Relaxed crystal structures

Li2TeCl6 (P321), relaxed in r2SCAN+rVV10:
{"group": "P321", "cell": {"a": 10.964, "c": 5.851}, "sites": [["Li", "3e", 0.3447, 0, 0], ["Li", "3f", 0.6792, 0, 0.5], ["Te", "1a", 0, 0, 0], ["Te", "2d", "1/3", "2/3", 0.512], ["Cl", "6g", 0.121, 0.8974, 0.7585], ["Cl", "6g", 0.4325, 0.5428, 0.7555], ["Cl", "6g", 0.2206, 0.7763, 0.2666]]}

PtTe2Cl6 (P-1), relaxed in r2SCAN+rVV10:
{"group": "P-1", "cell": {"a": 5.103, "b": 6.135, "c": 8.439, "alpha": 101.94, "beta": 93.95, "gamma": 100.68}, "sites": [["Pt", "1a", 0, 0, 0], ["Te", "2i", 0.3591, 0.2945, 0.2015], ["Cl", "2i", 0.0942, 0.5782, 0.2391], ["Cl", "2i", 0.2929, 0.2022, 0.4516], ["Cl", "2i", 0.309, 0.0506, 0.8164]]}

Rb2TeCl4 (P4/mmm), relaxed in r2SCAN+rVV10:
{"group": "P4/mmm", "cell": {"a": 7.361, "c": 4.343}, "sites": [["Rb", "2e", 0, 0.5, 0.5], ["Te", "1a", 0, 0, 0], ["Cl", "4j", 0.2506, 0.2506, 0]]}

ReTe2Cl4 (I-4), relaxed in r2SCAN+rVV10:
{"group": "I-4", "cell": {"a": 10.806, "c": 13.609}, "sites": [["Re", "8g", 0.0437, 0.1203, 0.0753], ["Te", "8g", 0.0695, 0.1895, 0.8931], ["Te", "8g", 0.2259, 0.2785, 0.1332], ["Cl", "8g", 0.0208, 0.6588, 0.0965], ["Cl", "8g", 0.0684, 0.1428, 0.2575], ["Cl", "8g", 0.0911, 0.3439, 0.6605], ["Cl", "8g", 0.1241, 0.8049, 0.5092]]}
